Relaxed crystal structures

NaPt (P63/mmc), relaxed in r2SCAN:
{"group": "P6_3/mmc", "cell": {"a": 4.768, "c": 4.877}, "sites": [["Pt", "2a", 0, 0, 0], ["Na", "2c", "1/3", "2/3", 0.25]]}
